Relaxed structures: Pt(001) on ZrO2(100) (polar orthorhombic hafnia structure)

The metal film is strained to fit the substrate, and the learned potential PET-MAD placed it. DFT then relaxed the substrate's upper half and the film's two nearest planes, with the rest of the film rigid.

The substrate's slab alone (64 O and 32 Zr atoms), relaxed in r2SCAN+rVV10:
96
Lattice="10.1227 0 0 0 10.1686 0 0 0 28.6532" pbc="T T F"
O 0.03 1.287 5.5
O 5.091 1.287 5.5
O 0.03 6.371 5.5
O 5.091 6.371 5.5
O 2.501 4.002 5.714
O 7.562 4.002 5.714
O 2.501 9.087 5.714
O 7.562 9.087 5.714
Zr 1.214 2.564 6.45
Zr 6.276 2.564 6.45
Zr 1.214 7.648 6.45
Zr 6.276 7.648 6.45
Zr 3.838 0.098 6.616
Zr 8.9 0.098 6.616
Zr 3.838 5.182 6.616
Zr 8.9 5.182 6.616
O 2.753 1.661 7.29
O 7.814 1.661 7.29
O 2.753 6.746 7.29
O 7.814 6.746 7.29
O 0.113 3.856 7.591
O 5.174 3.856 7.591
O 0.113 8.94 7.591
O 5.174 8.94 7.591
O 0.116 1.322 8.09
O 5.177 1.322 8.09
O 0.116 6.406 8.09
O 5.177 6.406 8.09
O 2.794 4.3 8.458
O 7.855 4.3 8.458
O 2.794 9.384 8.458
O 7.855 9.384 8.458
Zr 3.843 2.582 9.055
Zr 8.905 2.582 9.055
Zr 3.843 7.666 9.055
Zr 8.905 7.666 9.055
Zr 1.164 0.035 9.337
Zr 6.225 0.035 9.337
Zr 1.164 5.119 9.337
Zr 6.225 5.119 9.337
O 2.177 1.831 9.902
O 7.238 1.831 9.902
O 2.177 6.916 9.902
O 7.238 6.916 9.902
O 4.868 3.813 10.425
O 9.93 3.813 10.425
O 4.868 8.898 10.425
O 9.93 8.898 10.425
O 4.868 1.271 10.615
O 9.93 1.271 10.615
O 4.868 6.356 10.615
O 9.93 6.356 10.615
O 2.193 4.337 11.105
O 7.254 4.337 11.105
O 2.193 9.421 11.105
O 7.254 9.421 11.105
Zr 1.165 2.571 11.699
Zr 6.226 2.571 11.699
Zr 1.165 7.655 11.699
Zr 6.226 7.655 11.699
Zr 3.84 0.028 11.976
Zr 8.902 0.028 11.976
Zr 3.84 5.112 11.976
Zr 8.902 5.112 11.976
O 2.784 1.733 12.58
O 7.846 1.733 12.58
O 2.784 6.817 12.58
O 7.846 6.817 12.58
O 0.116 3.861 12.944
O 5.177 3.861 12.944
O 0.116 8.946 12.944
O 5.177 8.946 12.944
O 0.109 1.308 13.447
O 5.17 1.308 13.447
O 0.109 6.393 13.447
O 5.17 6.393 13.447
O 2.746 4.185 13.733
O 7.807 4.185 13.733
O 2.746 9.27 13.733
O 7.807 9.27 13.733
Zr 3.837 2.631 14.419
Zr 8.898 2.631 14.419
Zr 3.837 7.715 14.419
Zr 8.898 7.715 14.419
Zr 1.214 0.013 14.579
Zr 6.275 0.013 14.579
Zr 1.214 5.098 14.579
Zr 6.275 5.098 14.579
O 2.502 1.448 15.32
O 7.563 1.448 15.32
O 2.502 6.532 15.32
O 7.563 6.532 15.32
O 0.027 3.823 15.531
O 5.089 3.823 15.531
O 0.027 8.908 15.531
O 5.089 8.908 15.531

The strained film alone (52 Pt atoms), relaxed in r2SCAN+rVV10:
52
Lattice="10.1227 0 0 0 10.1686 0 0 0 28.6532" pbc="T T F"
Pt 0.5 0.727 17.843
Pt 4.393 1.51 17.843
Pt 8.287 2.292 17.843
Pt 2.057 3.074 17.843
Pt 5.951 3.856 17.843
Pt 9.844 4.638 17.843
Pt 3.615 5.421 17.843
Pt 7.508 6.203 17.843
Pt 1.279 6.985 17.843
Pt 5.172 7.767 17.843
Pt 9.065 8.55 17.843
Pt 2.836 9.332 17.843
Pt 6.729 10.114 17.843
Pt 8.677 0.338 19.708
Pt 2.448 1.12 19.708
Pt 6.341 1.903 19.708
Pt 0.112 2.685 19.708
Pt 4.005 3.467 19.708
Pt 7.898 4.249 19.708
Pt 1.669 5.031 19.708
Pt 5.562 5.814 19.708
Pt 9.456 6.596 19.708
Pt 3.226 7.378 19.708
Pt 7.12 8.16 19.708
Pt 0.89 8.942 19.708
Pt 4.784 9.725 19.708
Pt 0.503 0.733 21.596
Pt 4.397 1.515 21.596
Pt 8.29 2.297 21.596
Pt 2.061 3.079 21.596
Pt 5.954 3.861 21.596
Pt 9.847 4.644 21.596
Pt 3.618 5.426 21.596
Pt 7.511 6.208 21.596
Pt 1.282 6.99 21.596
Pt 5.175 7.772 21.596
Pt 9.069 8.555 21.596
Pt 2.839 9.337 21.596
Pt 6.733 10.119 21.596
Pt 8.679 0.341 23.559
Pt 2.45 1.124 23.559
Pt 6.343 1.906 23.559
Pt 0.114 2.688 23.559
Pt 4.007 3.47 23.559
Pt 7.901 4.253 23.559
Pt 1.671 5.035 23.559
Pt 5.565 5.817 23.559
Pt 9.458 6.599 23.559
Pt 3.229 7.381 23.559
Pt 7.122 8.164 23.559
Pt 0.893 8.946 23.559
Pt 4.786 9.728 23.559
